Relaxed structures: R-3m B6P(10-11) on P21/m HfS3(001)

2 cells of B6P(10-11) on 3 of HfS3(001), with [1-210] along [1-10]; the film is strained by +4.4% and +2.4% in the plane and −1.2% along its normal. The learned potential PET-MAD placed the film on the substrate, for up to three pairs of terminations. DFT then relaxed up to 6 Å on each side of the interface, with the rest of the substrate held and the rest of the film rigid, and the same atoms of each slab alone.

The interface (96 B, 18 Hf, 16 P and 54 S atoms), relaxed in r2SCAN+rVV10:
184
Lattice="3.5909 5.0957 0 -7.1818 5.0957 0 0 0 57.6" pbc="T T F"
S -2.698 1.917 7.232
S 0.893 1.917 7.232
S -6.282 4.937 7.223
S -2.692 4.937 7.223
S 0.899 4.937 7.223
S -2.698 7.012 7.232
Hf -0.899 0.877 8.781
Hf -4.49 5.973 8.781
Hf -0.899 5.973 8.781
S -4.49 3.425 9.682
S -0.899 3.425 9.682
S -4.49 8.521 9.682
S -6.285 5.97 10.63
S -2.694 5.97 10.63
S 0.897 5.97 10.63
Hf -2.693 3.424 11.527
Hf 0.898 3.423 11.527
Hf -2.693 8.519 11.527
S -0.898 2.38 13.072
S -4.489 4.452 13.088
S -0.898 4.452 13.088
S 2.693 4.452 13.088
S -4.489 7.475 13.072
S -0.898 7.475 13.072
S -2.693 3.098 16.145
S 0.898 3.098 16.145
S -6.284 6.12 16.13
S -2.693 6.12 16.13
S 0.898 6.12 16.13
S -2.693 8.193 16.145
Hf -0.898 2.054 17.691
Hf -4.489 7.149 17.691
Hf -0.898 7.149 17.691
S -4.489 4.603 18.592
S -0.898 4.603 18.592
S 2.693 4.603 18.592
S -2.693 2.053 19.544
S 0.898 2.053 19.544
S -2.693 7.149 19.544
Hf -6.284 4.602 20.445
Hf -2.693 4.602 20.445
Hf 0.898 4.602 20.445
S -4.489 3.558 21.991
S -0.898 3.558 21.991
S -4.489 5.631 22.006
S -0.898 5.631 22.006
S 2.693 5.631 22.006
S -4.489 8.654 21.991
S -2.693 2.203 25.049
S 0.898 2.203 25.049
S -2.693 7.299 25.049
S -2.693 4.276 25.064
S 0.898 4.276 25.064
S -2.693 9.372 25.064
Hf -4.489 3.232 26.609
Hf -0.898 3.232 26.609
Hf -4.489 8.328 26.609
S -4.335 5.736 27.471
S -0.947 0.696 27.554
S -0.977 5.729 27.558
S -2.716 8.376 28.39
S 0.875 3.213 28.498
S -2.626 3.175 28.556
Hf -6.093 5.841 29.161
Hf 0.735 5.706 29.431
Hf -2.881 5.572 29.7
S -1.097 6.924 30.447
S 3.042 4.697 30.616
S -4.672 6.873 31.032
S -4.694 3.917 31.091
S -0.277 4.121 31.564
S -2.067 1.696 31.674
P -1.955 5.195 32.377
P 2.959 5.53 32.513
B -5.046 7.392 32.832
B -4.486 3.331 32.922
B 0.657 3.381 33.023
B -3.088 2.236 33.085
B 0.616 1.642 33.47
B -2.949 3.946 33.544
B 2.231 4.011 33.492
B -1.117 6.677 33.455
B -3.88 7.842 34.226
B -4.531 4.46 34.33
B -5.02 6.193 34.252
B -2.08 7.987 34.283
B 0.33 6.167 34.426
B -2.063 2.72 34.461
B -0.302 2.867 34.468
B 0.781 4.437 34.48
B 0.686 1.587 35.228
B 2.327 3.942 35.233
B -1.165 6.727 35.226
B -3.069 3.967 35.278
B -4.873 7.307 35.665
B -3.148 2.239 35.775
B 0.818 3.247 35.913
B -4.613 3.298 35.875
P -0.39 0.288 36.244
P -2.201 5.41 36.261
P -2.11 1.499 37.2
P -3.895 6.595 37.17
B -5.084 3.612 37.518
B 0.302 3.612 37.518
B -6.563 4.66 37.714
B -1.177 4.66 37.714
B -1.205 2.931 38.178
B -4.957 5.28 38.18
B 0.429 5.28 38.18
B -3.001 8.027 38.178
B 0.29 2.423 38.999
B -3.977 4.017 38.995
B 1.41 4.017 38.995
B -1.506 7.519 38.999
B -2.183 4.176 39.109
B -6.451 5.772 39.109
B -1.065 5.772 39.109
B -3.978 9.272 39.109
B -1.2 2.917 39.926
B -4.951 5.265 39.928
B 0.436 5.265 39.928
B -2.996 8.013 39.926
B -4.984 3.537 40.393
B 0.403 3.537 40.393
B -6.463 4.586 40.586
B -1.077 4.586 40.586
P -2.258 1.604 40.926
P -4.054 6.7 40.926
P -3.964 2.812 41.856
P 1.422 2.812 41.856
B -6.942 4.93 42.198
B -1.556 4.93 42.198
B -1.239 0.883 42.394
B -3.035 5.979 42.394
B 0.367 1.502 42.86
B -3.063 4.249 42.857
B 2.323 4.249 42.857
B -1.429 6.598 42.86
B -1.569 3.742 43.678
B -5.835 5.336 43.675
B -0.448 5.336 43.675
B -3.364 8.837 43.678
B -1.127 1.995 43.789
B -4.041 5.495 43.789
B 1.346 5.495 43.789
B -2.923 7.09 43.789
B 0.373 1.488 44.608
B -3.058 4.236 44.606
B 2.328 4.236 44.606
B -1.422 6.583 44.608
B -6.842 4.855 45.073
B -1.455 4.855 45.073
B -1.14 0.808 45.266
B -2.935 5.904 45.266
P -4.116 2.922 45.606
P 1.27 2.922 45.606
P -5.816 4.132 46.522
P -0.429 4.132 46.522
B -1.631 1.162 46.897
B -3.427 6.258 46.897
B -3.098 2.201 47.074
B -4.893 7.297 47.074
B -1.482 2.832 47.527
B -4.948 5.563 47.529
B 0.438 5.563 47.529
B -3.278 7.928 47.527
B -0.515 1.568 48.372
B -2.964 3.379 48.436
B -3.436 5.067 48.375
B 1.95 5.067 48.375
B -2.311 6.663 48.372
B -5.956 6.78 48.438
B -0.57 6.78 48.438
B -4.76 8.475 48.436
B -1.432 2.883 49.301
B -4.982 5.5 49.302
B 0.405 5.5 49.302
B -3.228 7.979 49.301
B -1.647 1.175 49.657
B -2.986 2.125 49.686
B -3.442 6.271 49.657
B -4.781 7.221 49.686
P -5.894 4.186 50.438
P -0.508 4.186 50.438

The strained slab of R-3m B6P(10-11) alone (96 B and 16 P atoms), relaxed in r2SCAN+rVV10:
112
Lattice="3.5909 5.0957 0 -7.1818 5.0957 0 0 0 32" pbc="T T F"
P -1.282 4.656 6.923
P 2.445 5.836 6.934
B -5.389 7.574 7.582
B -0.626 8.01 7.606
B 0.318 3.522 7.712
B 0.854 6.963 7.701
B 0.305 1.681 7.977
B -2.749 3.729 7.965
B 2.046 4.149 7.977
B -0.902 6.353 7.965
B -5.129 6.127 8.638
B -3.942 7.808 8.637
B -4.52 4.323 8.707
B -2.051 7.83 8.707
B -2.043 2.624 9.16
B -0.335 2.832 9.214
B 0.749 4.37 9.214
B 0.374 6.054 9.161
B 0.662 1.497 9.752
B -3.092 3.898 9.759
B 2.339 3.872 9.751
B -1.176 6.622 9.761
B -4.867 7.204 10.134
B 0.374 7.304 10.38
B -1.062 8.321 10.366
B 0.875 3.128 10.502
P -2.223 5.323 10.78
P 3.2 5.3 10.772
P -3.898 6.515 11.672
P 1.465 6.532 11.747
B 0.291 3.542 12.05
B -1.504 8.637 12.05
B -1.188 4.59 12.246
B -2.983 9.686 12.246
B -1.216 2.861 12.709
B -4.968 5.21 12.712
B 0.418 5.21 12.712
B -3.012 7.956 12.709
B 0.278 2.353 13.531
B -3.988 3.947 13.527
B 1.399 3.947 13.527
B -1.517 7.449 13.531
B -2.194 4.106 13.641
B -6.462 5.702 13.641
B -1.076 5.702 13.641
B -3.989 9.202 13.641
B -1.211 2.847 14.458
B -4.962 5.195 14.46
B 0.424 5.195 14.46
B -3.007 7.943 14.458
B 0.392 3.467 14.925
B -1.404 8.562 14.925
B -1.088 4.516 15.118
B -2.884 9.611 15.118
P -4.065 6.629 15.458
P 1.322 6.629 15.458
P 1.411 2.742 16.388
P -0.384 7.838 16.388
B -1.567 4.86 16.73
B -3.363 9.956 16.73
B -3.046 5.909 16.926
B 2.34 5.908 16.926
B 0.356 1.432 17.392
B -3.075 4.179 17.389
B 2.312 4.179 17.389
B -1.44 6.528 17.392
B -1.58 3.671 18.21
B -5.846 5.265 18.207
B -0.46 5.266 18.207
B -3.375 8.767 18.21
B -1.139 1.924 18.321
B -4.052 5.425 18.321
B 1.335 5.425 18.321
B -2.934 7.02 18.321
B 0.362 1.417 19.14
B -3.07 4.165 19.137
B 2.317 4.165 19.137
B -1.434 6.513 19.14
B -1.466 4.785 19.605
B -3.262 9.881 19.605
B -2.946 5.834 19.797
B 2.44 5.834 19.797
P 1.259 2.852 20.138
P -0.536 7.948 20.138
P -0.441 4.062 21.054
P -2.236 9.158 21.054
B -3.438 6.188 21.429
B 1.949 6.188 21.429
B -4.904 7.227 21.606
B 0.482 7.227 21.606
B -1.493 2.762 22.059
B -4.96 5.493 22.061
B 0.427 5.493 22.061
B -3.289 7.858 22.059
B -0.526 1.497 22.904
B -3.447 4.997 22.907
B 1.939 4.997 22.907
B -2.322 6.593 22.904
B -2.975 3.309 22.968
B -5.967 6.71 22.97
B -0.581 6.71 22.97
B -4.771 8.404 22.968
B -1.443 2.813 23.833
B -4.993 5.43 23.834
B 0.394 5.43 23.834
B -3.239 7.909 23.833
B -3.454 6.201 24.189
B 1.933 6.201 24.189
B -4.793 7.151 24.218
B 0.594 7.151 24.218
P -0.519 4.116 24.97
P -2.314 9.211 24.97
